Relaxed structures from a DFT study of the bcc W(110) / Rh2Si-terminated MnP-type RhSi(101) junction

They can include metastable forms and reference structures, such as a clean host or a free molecule. Learned potentials proposed many of the starting structures, and made any amorphous part.

The stack (Rh36Si36W55), relaxed in r2SCAN under constraints:
127
Lattice="8.3424 0 0 0.3049 9.3784 0 0 0 36" pbc="T T F"
W 1.531 0.426 6.5
W 4.592 1.279 6.5
W 7.653 2.131 6.5
W 2.372 2.984 6.5
W 5.434 3.837 6.5
W 0.152 4.689 6.5
W 3.214 5.542 6.5
W 6.275 6.394 6.5
W 0.994 7.247 6.5
W 4.055 8.1 6.5
W 7.117 8.952 6.5
W 0 0 8.739
W 3.061 0.853 8.739
W 6.123 1.705 8.739
W 0.842 2.558 8.739
W 3.903 3.41 8.739
W 6.964 4.263 8.739
W 1.683 5.115 8.739
W 4.744 5.968 8.739
W 7.806 6.821 8.739
W 2.525 7.673 8.739
W 5.586 8.526 8.739
W 1.531 0.419 10.982
W 4.591 1.276 10.991
W 7.646 2.129 10.974
W 2.376 2.976 10.977
W 5.428 3.836 10.986
W 8.49 4.696 10.972
W 3.223 5.541 10.979
W 6.264 6.401 10.988
W 0.991 7.252 10.973
W 4.064 8.099 10.99
W 7.11 8.953 10.996
W 1.7 5.117 13.145
W 3.074 0.839 13.226
W 6.127 1.703 13.234
W 0.861 2.551 13.171
W 3.904 3.407 13.247
W 6.939 4.26 13.185
W 7.78 6.836 13.207
W 2.547 7.676 13.202
W 8.631 9.376 13.213
W 4.759 5.977 13.261
W 5.593 8.532 13.301
W 0.178 4.71 15.276
W 1.022 7.243 15.287
W 1.549 0.433 15.409
W 7.677 2.149 15.355
W 2.335 2.977 15.423
W 3.179 5.515 15.423
W 4.556 1.306 15.485
W 5.462 3.819 15.517
W 6.272 6.361 15.508
W 4.053 8.082 15.627
W 7.053 8.954 15.59
Si 7.69 3.91 17.43
Si 8.127 6.817 17.401
Si 0.245 0.787 17.513
Si 3.702 3.553 17.507
Rh 1.557 4.918 17.629
Si 4.767 0.099 17.712
Rh 2.722 1.308 17.749
Rh 6.439 1.827 17.702
Si 3.946 6.241 17.708
Rh 1.943 7.902 17.678
Rh 5.998 7.404 18.101
Rh 5.676 4.596 18.314
Si 1.794 3.031 19.22
Si 1.936 6.263 19.461
Si 2.002 9.353 19.479
Si 6.615 9.376 19.707
Si 6.451 2.94 19.904
Rh 8.388 7.751 19.943
Rh 8.213 1.381 19.951
Rh 4.072 2.919 20.009
Rh 8.266 4.477 19.965
Si 6.627 6.152 20.045
Rh 4.272 9.283 20.08
Rh 4.197 6.228 20.185
Rh 5.935 1.429 21.736
Rh 1.764 2.995 21.69
Rh 6.021 4.502 21.714
Rh 6.155 7.808 21.713
Rh 1.855 6.16 21.768
Rh 1.96 9.281 21.783
Si 3.543 1.437 21.936
Si 3.625 4.514 21.861
Si 3.748 7.732 21.967
Si 8.382 4.563 22.435
Si 8.455 7.711 22.448
Si 8.26 1.462 22.454
Si 6.428 2.998 23.494
Si 6.53 6.124 23.494
Si 6.632 9.25 23.494
Si 2.813 3.026 23.979
Si 2.915 6.152 23.979
Si 3.016 9.278 23.979
Rh 4.568 1.433 24.209
Rh 0.425 3.004 24.229
Rh 4.669 4.559 24.209
Rh 0.526 6.13 24.229
Rh 4.771 7.685 24.209
Rh 0.628 9.256 24.229
Rh 2.313 1.434 25.905
Rh 6.513 3.005 25.924
Rh 2.415 4.56 25.905
Rh 6.615 6.131 25.924
Rh 2.517 7.686 25.905
Rh 6.716 9.258 25.924
Si 8.267 1.412 26.155
Si 8.369 4.538 26.155
Si 8.471 7.664 26.155
Si 4.652 1.44 26.64
Si 4.754 4.566 26.64
Si 4.855 7.692 26.64
Si 2.823 2.983 27.682
Si 2.925 6.109 27.682
Si 3.026 9.235 27.682
Si 7.55 3.011 28.167
Si 7.652 6.137 28.167
Si 7.753 9.263 28.167
Rh 0.962 1.417 28.398
Rh 5.162 2.989 28.417
Rh 1.064 4.544 28.398
Rh 5.263 6.115 28.417
Rh 1.166 7.67 28.398
Rh 5.365 9.241 28.417

The stack (Rh36Si36W55), relaxed in r2SCAN under constraints:
127
Lattice="8.3424 0 0 0.3049 9.3784 0 0 0 36" pbc="T T F"
W 1.531 0.426 6.5
W 4.592 1.279 6.5
W 7.653 2.131 6.5
W 2.372 2.984 6.5
W 5.434 3.837 6.5
W 0.152 4.689 6.5
W 3.214 5.542 6.5
W 6.275 6.394 6.5
W 0.994 7.247 6.5
W 4.055 8.1 6.5
W 7.117 8.952 6.5
W 0 0 8.739
W 3.061 0.853 8.739
W 6.123 1.705 8.739
W 0.842 2.558 8.739
W 3.903 3.41 8.739
W 6.964 4.263 8.739
W 1.683 5.115 8.739
W 4.744 5.968 8.739
W 7.806 6.821 8.739
W 2.525 7.673 8.739
W 5.586 8.526 8.739
W 1.529 0.422 10.988
W 4.592 1.283 10.984
W 7.66 2.131 10.981
W 2.371 2.982 10.987
W 5.427 3.835 10.98
W 0.158 4.689 10.979
W 3.214 5.543 10.979
W 6.276 6.395 10.971
W 0.996 7.245 10.988
W 4.052 8.107 10.978
W 7.115 8.955 10.979
W 3.061 0.856 13.234
W 6.127 1.699 13.205
W 0.858 2.559 13.235
W 3.875 3.428 13.239
W 6.948 4.271 13.167
W 1.691 5.112 13.23
W 4.714 5.977 13.197
W 7.794 6.831 13.202
W 2.528 7.649 13.223
W 5.604 8.519 13.2
W 0.319 9.371 13.229
W 8.45 4.703 15.321
W 1.569 0.387 15.419
W 4.628 1.274 15.386
W 7.669 2.149 15.379
W 5.403 3.853 15.364
W 6.216 6.362 15.384
W 4.082 8.116 15.408
W 1.018 7.213 15.47
W 7.121 8.937 15.509
W 2.402 2.984 15.612
W 3.203 5.574 15.652
Si 6.92 4.32 17.43
Si 3.089 1.054 17.543
Si 0.372 8.644 17.533
Si 4.75 6.687 17.626
Si 6.783 1.353 17.666
Rh 0.787 1.762 17.665
Rh 4.875 2.765 17.709
Rh 1.087 4.754 17.652
Rh 2.71 8.033 17.737
Rh 5.376 9.129 17.734
Rh 7.215 6.72 17.764
Si 3.397 4.629 18.114
Si 1.43 6.509 19.222
Si 1.348 0.184 19.416
Si 1.438 3.219 19.401
Si 6.035 3.274 19.795
Si 5.958 0.189 19.919
Rh 7.865 4.787 19.911
Rh 3.796 6.389 19.918
Si 6.202 6.52 19.895
Rh 8.13 8.131 20.05
Rh 3.579 0.185 20.1
Rh 7.799 1.719 20.062
Rh 3.679 3.325 20.176
Rh 5.544 1.756 21.737
Rh 5.666 4.916 21.7
Rh 1.49 6.405 21.686
Rh 5.734 7.988 21.723
Rh 1.311 0.209 21.782
Rh 1.369 3.338 21.767
Si 3.275 4.875 21.932
Si 3.344 7.957 21.909
Si 3.157 1.724 21.952
Si 7.975 4.893 22.41
Si 7.873 1.765 22.472
Si 8.104 8.01 22.459
Si 5.946 0.179 23.492
Si 6.047 3.305 23.492
Si 6.149 6.431 23.492
Si 2.33 0.207 23.977
Si 2.432 3.333 23.977
Si 2.534 6.459 23.977
Rh 8.284 0.185 24.227
Rh 4.187 1.74 24.208
Rh 8.386 3.311 24.227
Rh 4.288 4.866 24.208
Rh 8.488 6.437 24.227
Rh 4.39 7.992 24.208
Rh 6.03 0.186 25.922
Rh 1.932 1.741 25.903
Rh 6.132 3.313 25.922
Rh 2.034 4.868 25.903
Rh 6.234 6.439 25.922
Rh 2.136 7.994 25.903
Si 7.886 1.719 26.153
Si 7.988 4.845 26.153
Si 8.09 7.972 26.153
Si 4.271 1.747 26.638
Si 4.373 4.873 26.638
Si 4.474 8 26.638
Si 2.34 0.164 27.68
Si 2.442 3.29 27.68
Si 2.544 6.416 27.68
Si 7.067 0.192 28.166
Si 7.169 3.318 28.166
Si 7.271 6.444 28.166
Rh 4.679 0.17 28.416
Rh 0.581 1.725 28.396
Rh 4.781 3.296 28.416
Rh 0.683 4.851 28.396
Rh 4.882 6.422 28.416
Rh 0.785 7.977 28.396

The stack (Rh36Si36W55), relaxed in r2SCAN under constraints:
127
Lattice="8.3424 0 0 0.3049 9.3784 0 0 0 36" pbc="T T F"
W 1.531 0.426 6.5
W 4.592 1.279 6.5
W 7.653 2.131 6.5
W 2.372 2.984 6.5
W 5.434 3.837 6.5
W 0.152 4.689 6.5
W 3.214 5.542 6.5
W 6.275 6.394 6.5
W 0.994 7.247 6.5
W 4.055 8.1 6.5
W 7.117 8.952 6.5
W 0 0 8.739
W 3.061 0.853 8.739
W 6.123 1.705 8.739
W 0.842 2.558 8.739
W 3.903 3.41 8.739
W 6.964 4.263 8.739
W 1.683 5.115 8.739
W 4.744 5.968 8.739
W 7.806 6.821 8.739
W 2.525 7.673 8.739
W 5.586 8.526 8.739
W 1.524 0.43 10.991
W 4.592 1.277 10.981
W 7.655 2.128 10.99
W 2.373 2.981 10.99
W 5.435 3.829 10.988
W 8.491 4.687 10.983
W 3.213 5.539 10.968
W 6.276 6.395 10.976
W 0.993 7.251 10.976
W 4.057 8.102 10.985
W 7.116 8.954 10.992
W 0.012 0.009 13.24
W 3.036 0.854 13.224
W 6.126 1.707 13.242
W 3.887 3.402 13.214
W 6.953 4.256 13.214
W 1.681 5.111 13.183
W 4.769 5.961 13.197
W 7.81 6.819 13.222
W 2.524 7.671 13.19
W 5.599 8.523 13.222
W 0.837 2.566 13.257
W 4.561 1.257 15.347
W 3.197 5.531 15.318
W 6.305 6.374 15.404
W 1.042 7.26 15.424
W 3.996 8.068 15.447
W 1.559 0.425 15.505
W 7.642 2.175 15.488
W 5.432 3.814 15.474
W 8.49 4.734 15.468
W 7.136 8.949 15.452
W 2.34 3.002 15.558
Si 4.597 5.902 17.333
Si 8.074 6.749 17.499
Si 3.642 0.137 17.588
Si 8.158 0.382 17.568
Rh 5.892 1.489 17.577
Si 3.938 3.076 17.585
Si 0.581 3.43 17.608
Rh 5.789 7.998 17.587
Rh 6.802 4.57 17.74
Rh 2.076 5.336 17.699
Rh 1.889 8.143 17.954
Rh 1.854 1.546 18.17
Si 6.292 6.41 19.272
Si 6.125 0.033 19.379
Si 6.213 3.005 19.364
Rh 4.37 4.774 19.476
Si 2.399 3.422 19.691
Si 2.597 6.476 19.73
Rh 4.183 1.757 19.838
Rh 0.23 6.352 19.925
Si 2.411 0.11 20
Rh 8.423 3.374 20.014
Rh 4.425 7.942 20.004
Rh 0.036 0.163 20.092
Rh 1.981 1.84 21.623
Rh 2.131 4.87 21.606
Rh 6.239 6.366 21.639
Rh 6.042 0.21 21.691
Rh 6.106 3.312 21.668
Rh 2.164 7.902 21.678
Si 8.105 7.926 21.818
Si 7.928 1.743 21.85
Si 8.04 4.848 21.871
Si 4.288 1.749 22.373
Si 4.407 4.868 22.386
Si 4.523 7.984 22.399
Si 2.371 0.158 23.416
Si 2.473 3.284 23.416
Si 2.574 6.41 23.416
Si 7.098 0.186 23.901
Si 7.2 3.312 23.901
Si 7.302 6.439 23.901
Rh 0.612 1.719 24.132
Rh 0.714 4.845 24.132
Rh 0.815 7.971 24.132
Rh 4.71 0.164 24.151
Rh 4.812 3.29 24.151
Rh 4.913 6.416 24.151
Rh 2.456 0.166 25.846
Rh 6.7 1.721 25.827
Rh 2.557 3.292 25.846
Rh 6.802 4.847 25.827
Rh 2.659 6.418 25.846
Rh 6.903 7.973 25.827
Si 4.312 1.698 26.077
Si 4.414 4.825 26.077
Si 4.515 7.951 26.077
Si 0.697 1.726 26.562
Si 0.798 4.853 26.562
Si 0.9 7.979 26.562
Si 7.108 0.143 27.605
Si 7.21 3.269 27.605
Si 7.311 6.395 27.605
Si 3.493 0.171 28.09
Si 3.595 3.297 28.09
Si 3.696 6.423 28.09
Rh 1.105 0.149 28.34
Rh 5.349 1.704 28.321
Rh 1.206 3.275 28.34
Rh 5.451 4.83 28.321
Rh 1.308 6.401 28.34
Rh 5.552 7.956 28.321

The stack (Rh36Si36W55), relaxed in r2SCAN under constraints:
127
Lattice="8.3424 0 0 0.3049 9.3784 0 0 0 36" pbc="T T F"
W 1.531 0.426 6.5
W 4.592 1.279 6.5
W 7.653 2.131 6.5
W 2.372 2.984 6.5
W 5.434 3.837 6.5
W 0.152 4.689 6.5
W 3.214 5.542 6.5
W 6.275 6.394 6.5
W 0.994 7.247 6.5
W 4.055 8.1 6.5
W 7.117 8.952 6.5
W 0 0 8.739
W 3.061 0.853 8.739
W 6.123 1.705 8.739
W 0.842 2.558 8.739
W 3.903 3.41 8.739
W 6.964 4.263 8.739
W 1.683 5.115 8.739
W 4.744 5.968 8.739
W 7.806 6.821 8.739
W 2.525 7.673 8.739
W 5.586 8.526 8.739
W 1.531 0.429 10.988
W 4.592 1.268 10.993
W 7.644 2.128 10.983
W 2.377 2.977 10.972
W 5.434 3.829 10.979
W 8.482 4.689 10.97
W 3.217 5.541 10.975
W 6.275 6.398 10.978
W 0.987 7.256 10.975
W 4.055 8.099 10.987
W 7.119 8.954 10.993
W 1.67 5.133 13.131
W 0.002 0.002 13.241
W 6.111 1.713 13.245
W 0.827 2.56 13.185
W 3.918 3.391 13.214
W 6.938 4.28 13.229
W 4.76 5.939 13.204
W 7.799 6.822 13.235
W 2.531 7.696 13.206
W 5.601 8.504 13.24
W 3.08 0.844 13.256
W 2.319 3.013 15.319
W 3.108 5.508 15.302
W 7.638 2.209 15.362
W 0.192 4.723 15.39
W 1.037 7.267 15.439
W 4.116 8.029 15.385
W 4.642 1.205 15.538
W 6.214 6.354 15.53
W 7.126 8.94 15.458
W 1.478 0.474 15.555
W 5.35 3.812 15.581
Si 1.166 2.53 17.647
Rh 3.563 2.633 17.618
Rh 7.616 4.042 17.649
Rh 7.802 7.01 17.581
Rh 3.649 9.08 17.633
Rh 7.596 1.092 17.675
Si 1.394 5.561 17.672
Rh 3.826 5.666 17.671
Si 1.214 8.726 17.826
Si 6.085 8.812 18.05
Si 5.822 2.586 18.253
Si 6.011 5.675 18.437
Si 4.144 7.36 19.292
Si 3.972 1.052 19.414
Si 4.069 4.101 19.433
Si 0.414 4.128 19.839
Si 0.523 7.239 19.841
Si 0.314 1.032 19.87
Rh 2.276 5.644 20.046
Rh 6.257 0.981 20.119
Rh 2.163 2.558 20.075
Rh 6.48 7.366 20.066
Rh 2.336 8.799 20.073
Rh 6.38 4.047 20.174
Rh 3.989 0.994 21.805
Rh 8.262 2.553 21.784
Rh 4.102 4.116 21.815
Rh 8.345 5.699 21.752
Rh 4.211 7.277 21.762
Rh 8.458 8.805 21.777
Si 5.863 2.512 22.029
Si 5.952 5.678 21.989
Si 6.07 8.797 22.012
Si 2.239 2.564 22.504
Si 2.353 5.691 22.483
Si 2.44 8.81 22.502
Si 0.314 0.979 23.542
Si 0.416 4.105 23.542
Si 0.517 7.231 23.542
Si 5.041 1.007 24.027
Si 5.143 4.133 24.027
Si 5.244 7.26 24.027
Rh 2.653 0.985 24.277
Rh 6.897 2.54 24.258
Rh 2.754 4.111 24.277
Rh 6.999 5.666 24.258
Rh 2.856 7.237 24.277
Rh 7.101 8.792 24.258
Rh 0.399 0.986 25.972
Rh 4.643 2.542 25.953
Rh 0.5 4.113 25.972
Rh 4.745 5.668 25.953
Rh 0.602 7.239 25.972
Rh 4.846 8.794 25.953
Si 2.255 2.519 26.203
Si 2.356 5.646 26.203
Si 2.458 8.772 26.203
Si 6.982 2.547 26.688
Si 7.084 5.674 26.688
Si 7.185 8.8 26.688
Si 5.051 0.964 27.731
Si 5.153 4.09 27.731
Si 5.254 7.216 27.731
Si 1.436 0.992 28.216
Si 1.537 4.118 28.216
Si 1.639 7.244 28.216
Rh 3.292 2.525 28.447
Rh 3.394 5.651 28.447
Rh 3.495 8.777 28.447
Rh 7.39 0.97 28.466
Rh 7.492 4.096 28.466
Rh 7.593 7.222 28.466

The stack (Rh35Si35W55), relaxed in r2SCAN under constraints:
125
Lattice="8.3424 0 0 0.3049 9.3784 0 0 0 36" pbc="T T F"
W 1.531 0.426 6.5
W 4.592 1.279 6.5
W 7.653 2.131 6.5
W 2.372 2.984 6.5
W 5.434 3.837 6.5
W 0.152 4.689 6.5
W 3.214 5.542 6.5
W 6.275 6.394 6.5
W 0.994 7.247 6.5
W 4.055 8.1 6.5
W 7.117 8.952 6.5
W 0 0 8.739
W 3.061 0.853 8.739
W 6.123 1.705 8.739
W 0.842 2.558 8.739
W 3.903 3.41 8.739
W 6.964 4.263 8.739
W 1.683 5.115 8.739
W 4.744 5.968 8.739
W 7.806 6.821 8.739
W 2.525 7.673 8.739
W 5.586 8.526 8.739
W 1.529 0.431 10.981
W 4.596 1.277 10.983
W 7.653 2.133 10.981
W 2.37 2.986 10.984
W 5.433 3.835 10.98
W 0.155 4.691 10.989
W 3.215 5.536 10.98
W 6.272 6.399 10.982
W 0.992 7.244 10.978
W 4.053 8.1 10.983
W 7.119 8.95 10.982
W 8.332 0.006 13.199
W 3.074 0.863 13.22
W 6.122 1.708 13.199
W 0.851 2.567 13.23
W 3.89 3.403 13.237
W 6.973 4.283 13.206
W 1.662 5.107 13.233
W 4.741 5.96 13.195
W 7.805 6.83 13.225
W 2.542 7.668 13.181
W 5.593 8.529 13.256
W 1.579 0.429 15.356
W 7.651 2.166 15.353
W 5.485 3.84 15.38
W 3.205 5.534 15.385
W 0.963 7.288 15.373
W 4.022 8.077 15.405
W 4.578 1.283 15.488
W 6.242 6.421 15.455
W 7.1 8.975 15.542
W 2.369 2.99 15.558
W 8.466 4.692 15.554
Si 1.712 5.701 17.387
Si 6.306 1.713 17.517
Si 5.5 8.423 17.491
Si 0.953 8.886 17.506
Rh 3.062 0.397 17.632
Rh 0.497 1.871 17.598
Rh 4.383 3.221 17.642
Si 6.373 4.85 17.592
Rh 4.323 6.166 17.678
Rh 7.894 6.884 17.66
Si 3.384 7.882 19.082
Si 2.984 2.03 19.211
Si 3.215 4.618 19.221
Si 7.848 4.898 19.628
Si 7.759 1.781 19.707
Rh 1.437 6.281 19.744
Rh 1.229 0.139 19.777
Rh 5.35 1.565 19.777
Rh 5.703 7.921 19.821
Si 8.089 7.965 19.786
Rh 1.259 3.392 19.95
Rh 5.522 4.759 19.895
Rh 7.268 0.169 21.497
Rh 7.319 3.276 21.549
Rh 7.465 6.332 21.534
Rh 3.318 7.922 21.496
Rh 3.095 1.672 21.558
Rh 3.216 4.825 21.581
Si 4.878 0.083 21.691
Si 4.958 3.189 21.724
Si 5.079 6.329 21.733
Si 1.263 0.119 22.254
Si 1.336 3.246 22.296
Si 1.47 6.38 22.258
Si 7.762 1.669 23.299
Si 7.864 4.796 23.299
Si 7.966 7.922 23.299
Si 4.147 1.698 23.784
Si 4.249 4.824 23.784
Si 4.35 7.95 23.784
Rh 5.902 0.104 24.015
Rh 1.759 1.675 24.034
Rh 6.003 3.23 24.015
Rh 1.86 4.801 24.034
Rh 6.105 6.357 24.015
Rh 1.962 7.928 24.034
Rh 3.647 0.106 25.71
Rh 7.847 1.677 25.729
Rh 3.749 3.232 25.71
Rh 7.949 4.803 25.729
Rh 3.851 6.358 25.71
Rh 8.05 7.929 25.729
Si 1.259 0.083 25.96
Si 1.361 3.21 25.96
Si 1.462 6.336 25.96
Si 5.986 0.112 26.445
Si 6.088 3.238 26.445
Si 6.189 6.364 26.445
Si 4.157 1.654 27.487
Si 4.259 4.78 27.487
Si 4.36 7.906 27.487
Si 0.542 1.682 27.973
Si 0.643 4.808 27.973
Si 0.745 7.934 27.973
Rh 2.296 0.089 28.203
Rh 6.496 1.66 28.222
Rh 2.398 3.215 28.203
Rh 6.597 4.786 28.222
Rh 2.5 6.341 28.203
Rh 6.699 7.912 28.222

The stack (Rh37Si37W55), relaxed in r2SCAN under constraints:
129
Lattice="8.3424 0 0 0.3049 9.3784 0 0 0 36" pbc="T T F"
W 1.531 0.426 6.5
W 4.592 1.279 6.5
W 7.653 2.131 6.5
W 2.372 2.984 6.5
W 5.434 3.837 6.5
W 0.152 4.689 6.5
W 3.214 5.542 6.5
W 6.275 6.394 6.5
W 0.994 7.247 6.5
W 4.055 8.1 6.5
W 7.117 8.952 6.5
W 0 0 8.739
W 3.061 0.853 8.739
W 6.123 1.705 8.739
W 0.842 2.558 8.739
W 3.903 3.41 8.739
W 6.964 4.263 8.739
W 1.683 5.115 8.739
W 4.744 5.968 8.739
W 7.806 6.821 8.739
W 2.525 7.673 8.739
W 5.586 8.526 8.739
W 1.534 0.426 10.984
W 4.591 1.277 10.984
W 7.649 2.131 10.968
W 2.371 2.986 10.979
W 5.432 3.838 10.98
W 0.152 4.693 10.975
W 3.213 5.547 10.99
W 6.276 6.392 10.984
W 0.998 7.249 10.984
W 4.055 8.1 10.99
W 7.113 8.947 10.977
W 8.329 0.01 13.193
W 3.067 0.85 13.232
W 6.101 1.689 13.198
W 0.828 2.578 13.19
W 3.903 3.412 13.202
W 6.982 4.254 13.213
W 1.682 5.135 13.236
W 4.73 5.969 13.219
W 7.809 6.816 13.218
W 5.572 8.518 13.225
W 2.53 7.682 13.251
W 1.488 0.475 15.413
W 7.646 2.129 15.386
W 2.349 3.015 15.361
W 5.415 3.811 15.388
W 6.307 6.363 15.383
W 0.964 7.291 15.446
W 7.158 8.946 15.407
W 4.619 1.282 15.501
W 0.166 4.688 15.507
W 3.216 5.539 15.488
W 4.087 8.109 15.508
Si 2.961 1.792 17.462
Si 7.107 3.654 17.525
Si 5.055 5.104 17.526
Si 1.44 5.976 17.533
Si 6.029 7.744 17.499
Si 2.386 8.737 17.519
Si 6.533 1.078 17.574
Rh 0.655 2.251 17.703
Rh 2.718 4.152 17.996
Rh 7.467 5.937 17.979
Rh 8.42 8.76 18.011
Rh 3.589 6.817 18.063
Rh 4.295 0.015 18.238
Rh 5.068 2.736 18.19
Si 0.409 4.212 19.449
Si 0.196 1.07 19.66
Si 0.374 7.114 19.706
Si 4.015 4.126 20.07
Rh 2.312 8.792 20.119
Si 3.84 1.108 20.22
Rh 6.423 4.163 20.243
Rh 6.271 1.051 20.319
Rh 2.041 2.58 20.287
Rh 2.195 5.738 20.321
Si 4.109 7.213 20.284
Rh 6.447 7.374 20.353
Rh 0.217 1.001 21.996
Rh 4.404 2.632 21.961
Rh 0.312 4.202 21.964
Rh 4.536 5.636 21.976
Rh 0.437 7.306 22.023
Rh 4.57 8.867 21.964
Si 6.809 2.66 22.123
Si 6.89 5.76 22.134
Si 6.975 8.876 22.169
Si 2.032 2.603 22.69
Si 2.175 5.716 22.709
Si 2.265 8.845 22.69
Si 3.895 1.05 23.735
Si 3.997 4.177 23.735
Si 4.098 7.303 23.735
Si 7.51 1.022 24.22
Si 7.612 4.149 24.22
Si 7.714 7.275 24.22
Rh 1.556 1.045 24.47
Rh 5.756 2.616 24.451
Rh 1.658 4.171 24.47
Rh 5.857 5.742 24.451
Rh 1.759 7.297 24.47
Rh 5.959 8.868 24.451
Rh 8.01 2.614 26.146
Rh 8.112 5.74 26.146
Rh 8.213 8.866 26.146
Rh 3.81 1.043 26.165
Rh 3.912 4.169 26.165
Rh 4.014 7.295 26.165
Si 2.056 2.636 26.396
Si 2.157 5.763 26.396
Si 2.259 8.889 26.396
Si 5.671 2.608 26.881
Si 5.773 5.734 26.881
Si 5.874 8.861 26.881
Si 7.5 1.066 27.923
Si 7.602 4.192 27.923
Si 7.704 7.318 27.923
Si 2.773 1.038 28.409
Si 2.875 4.164 28.409
Si 2.976 7.29 28.409
Rh 1.019 2.631 28.639
Rh 1.12 5.757 28.639
Rh 1.222 8.883 28.639
Rh 5.161 1.06 28.659
Rh 5.263 4.186 28.659
Rh 5.365 7.312 28.659

The stack (Rh36Si36W54), relaxed in r2SCAN under constraints:
126
Lattice="8.3424 0 0 0.3049 9.3784 0 0 0 36" pbc="T T F"
W 1.531 0.426 6.5
W 4.592 1.279 6.5
W 7.653 2.131 6.5
W 2.372 2.984 6.5
W 5.434 3.837 6.5
W 0.152 4.689 6.5
W 3.214 5.542 6.5
W 6.275 6.394 6.5
W 0.994 7.247 6.5
W 4.055 8.1 6.5
W 7.117 8.952 6.5
W 0 0 8.739
W 3.061 0.853 8.739
W 6.123 1.705 8.739
W 0.842 2.558 8.739
W 3.903 3.41 8.739
W 6.964 4.263 8.739
W 1.683 5.115 8.739
W 4.744 5.968 8.739
W 7.806 6.821 8.739
W 2.525 7.673 8.739
W 5.586 8.526 8.739
W 1.533 0.423 10.976
W 4.593 1.279 10.98
W 7.651 2.136 10.964
W 2.384 2.979 10.971
W 5.435 3.847 11.004
W 8.49 4.694 10.984
W 3.21 5.537 11
W 6.265 6.399 10.99
W 0.993 7.24 10.972
W 4.054 8.096 10.985
W 7.111 8.945 10.975
W 3.063 0.84 13.236
W 6.103 1.709 13.182
W 0.841 2.58 13.165
W 3.902 3.41 13.227
W 6.962 4.286 13.236
W 1.684 5.114 13.243
W 7.794 6.8 13.223
W 2.534 7.656 13.202
W 5.592 8.537 13.221
W 0.324 9.374 13.154
W 4.76 5.978 13.282
W 7.692 2.156 15.261
W 1.038 7.256 15.325
W 7.154 8.985 15.346
W 1.509 0.397 15.405
W 2.329 2.988 15.376
W 5.429 3.798 15.436
W 4.608 1.268 15.492
W 3.174 5.538 15.512
W 4.022 8.141 15.486
W 6.187 6.423 15.561
Si 7.456 4.335 16.801
Rh 1.128 5.234 17.372
Si 8.027 7.399 17.397
Si 2.966 0.896 17.48
Si 7.007 1.297 17.452
Rh 0.874 2.273 17.56
Si 3.278 3.691 17.593
Si 4.308 6.83 17.651
Rh 2.181 7.978 17.744
Rh 5.93 8.643 17.683
Rh 5.378 4.797 17.996
Rh 4.961 2.002 18.249
Si 1.156 0.451 19.155
Si 1.31 3.667 19.328
Si 1.411 6.45 19.363
Si 5.995 6.721 19.594
Rh 7.956 8.115 19.746
Si 5.876 0.345 19.831
Rh 3.468 0.198 19.867
Rh 7.646 1.904 19.889
Si 5.994 3.561 19.908
Rh 7.783 5.131 19.889
Rh 3.66 6.682 20.016
Rh 3.577 3.697 20.065
Rh 1.167 0.375 21.582
Rh 5.404 1.923 21.604
Rh 5.549 5.185 21.63
Rh 5.676 8.176 21.616
Si 3.026 1.912 21.7
Rh 1.262 3.554 21.664
Rh 1.352 6.674 21.677
Si 3.14 5.122 21.89
Si 3.251 8.197 21.852
Si 7.786 1.962 22.34
Si 7.855 5.102 22.348
Si 7.979 8.229 22.347
Si 5.833 0.39 23.39
Si 5.935 3.516 23.39
Si 6.036 6.642 23.39
Si 2.218 0.418 23.875
Si 2.32 3.544 23.875
Si 2.421 6.67 23.875
Rh 8.172 0.396 24.125
Rh 4.074 1.951 24.106
Rh 8.274 3.522 24.125
Rh 4.176 5.077 24.106
Rh 8.375 6.648 24.125
Rh 4.277 8.203 24.106
Rh 5.918 0.397 25.821
Rh 1.82 1.952 25.802
Rh 6.019 3.523 25.821
Rh 1.922 5.078 25.802
Rh 6.121 6.65 25.821
Rh 2.023 8.205 25.802
Si 7.774 1.93 26.051
Si 7.876 5.056 26.051
Si 7.977 8.182 26.051
Si 4.159 1.958 26.537
Si 4.26 5.084 26.537
Si 4.362 8.211 26.537
Si 2.228 0.375 27.579
Si 2.33 3.501 27.579
Si 2.431 6.627 27.579
Si 6.955 0.403 28.064
Si 7.057 3.529 28.064
Si 7.158 6.655 28.064
Rh 4.567 0.381 28.314
Rh 0.469 1.936 28.295
Rh 4.668 3.507 28.314
Rh 0.57 5.062 28.295
Rh 4.77 6.633 28.314
Rh 0.672 8.188 28.295

One of the parted halves (W55), relaxed in r2SCAN with the first 22 atoms held:
55
Lattice="8.3424 0 0 0.3049 9.3784 0 0 0 36" pbc="T T F"
W 1.531 0.426 6.5
W 4.592 1.279 6.5
W 7.653 2.131 6.5
W 2.372 2.984 6.5
W 5.434 3.837 6.5
W 0.152 4.689 6.5
W 3.214 5.542 6.5
W 6.275 6.394 6.5
W 0.994 7.247 6.5
W 4.055 8.1 6.5
W 7.117 8.952 6.5
W 0 0 8.739
W 3.061 0.853 8.739
W 6.123 1.705 8.739
W 0.842 2.558 8.739
W 3.903 3.41 8.739
W 6.964 4.263 8.739
W 1.683 5.115 8.739
W 4.744 5.968 8.739
W 7.806 6.821 8.739
W 2.525 7.673 8.739
W 5.586 8.526 8.739
W 1.53 0.426 10.98
W 4.592 1.279 10.98
W 7.653 2.131 10.98
W 2.372 2.984 10.98
W 5.433 3.836 10.98
W 0.152 4.689 10.98
W 3.214 5.542 10.98
W 6.275 6.394 10.98
W 0.994 7.247 10.98
W 4.055 8.099 10.98
W 7.116 8.952 10.98
W 0 -0.001 13.224
W 3.061 0.852 13.224
W 6.123 1.705 13.224
W 0.842 2.557 13.224
W 3.903 3.41 13.224
W 6.964 4.263 13.224
W 1.683 5.115 13.224
W 4.744 5.968 13.224
W 7.806 6.82 13.224
W 2.525 7.673 13.224
W 5.586 8.525 13.225
W 1.53 0.426 15.387
W 4.591 1.278 15.386
W 7.653 2.131 15.386
W 2.371 2.984 15.386
W 5.433 3.835 15.386
W 0.152 4.689 15.386
W 3.214 5.541 15.386
W 6.274 6.394 15.386
W 0.995 7.247 15.386
W 4.054 8.099 15.386
W 7.117 8.952 15.386
